Relaxed structures: RbLiZnO2

In RbLiZnO2, every O atom was replaced by S or Se. Each began in the structure of RbLiZnO2, and the atoms and the lattice relaxed within its symmetry.

RbLiZnO2 (I-4m2), relaxed in LDA (GPAW):
{"group": "I-4m2", "cell": {"a": 3.425, "c": 11.189}, "sites": [["Li", "2c", 0, 0.5, 0.25], ["O", "4e", 0, 0, 0.3349], ["Rb", "2a", 0, 0, 0], ["Zn", "2d", 0, 0.5, 0.75]]}

RbLiZnO2 (I-4m2), relaxed in r2SCAN+D3(BJ) (GPAW):
{"group": "I-4m2", "cell": {"a": 3.474, "c": 11.396}, "sites": [["Li", "2c", 0, 0.5, 0.25], ["O", "4e", 0, 0, 0.3337], ["Rb", "2a", 0, 0, 0], ["Zn", "2d", 0, 0.5, 0.75]]}

RbLiZnS2 (I-4m2), relaxed in LDA (GPAW):
{"group": "I-4m2", "cell": {"a": 3.889, "c": 13.162}, "sites": [["Li", "2c", 0, 0.5, 0.25], ["Rb", "2a", 0, 0, 0], ["S", "4e", 0, 0, 0.3506], ["Zn", "2d", 0, 0.5, 0.75]]}

RbLiZnSe2 (I-4m2), relaxed in PBEsol (Quantum ESPRESSO):
{"group": "I-4m2", "cell": {"a": 4.105, "c": 13.94}, "sites": [["Li", "2c", 0, 0.5, 0.25], ["Rb", "2a", 0, 0, 0], ["Se", "4e", 0, 0, 0.3532], ["Zn", "2d", 0, 0.5, 0.75]]}

RbLiZnSe2 (I-4m2), relaxed in LDA (GPAW):
{"group": "I-4m2", "cell": {"a": 4.044, "c": 13.687}, "sites": [["Li", "2c", 0, 0.5, 0.25], ["Rb", "2a", 0, 0, 0], ["Se", "4e", 0, 0, 0.3544], ["Zn", "2d", 0, 0.5, 0.75]]}

RbLiZnSe2 (I-4m2), relaxed in r2SCAN+D3(BJ) (GPAW):
{"group": "I-4m2", "cell": {"a": 4.112, "c": 13.989}, "sites": [["Li", "2c", 0, 0.5, 0.25], ["Rb", "2a", 0, 0, 0], ["Se", "4e", 0, 0, 0.3524], ["Zn", "2d", 0, 0.5, 0.75]]}
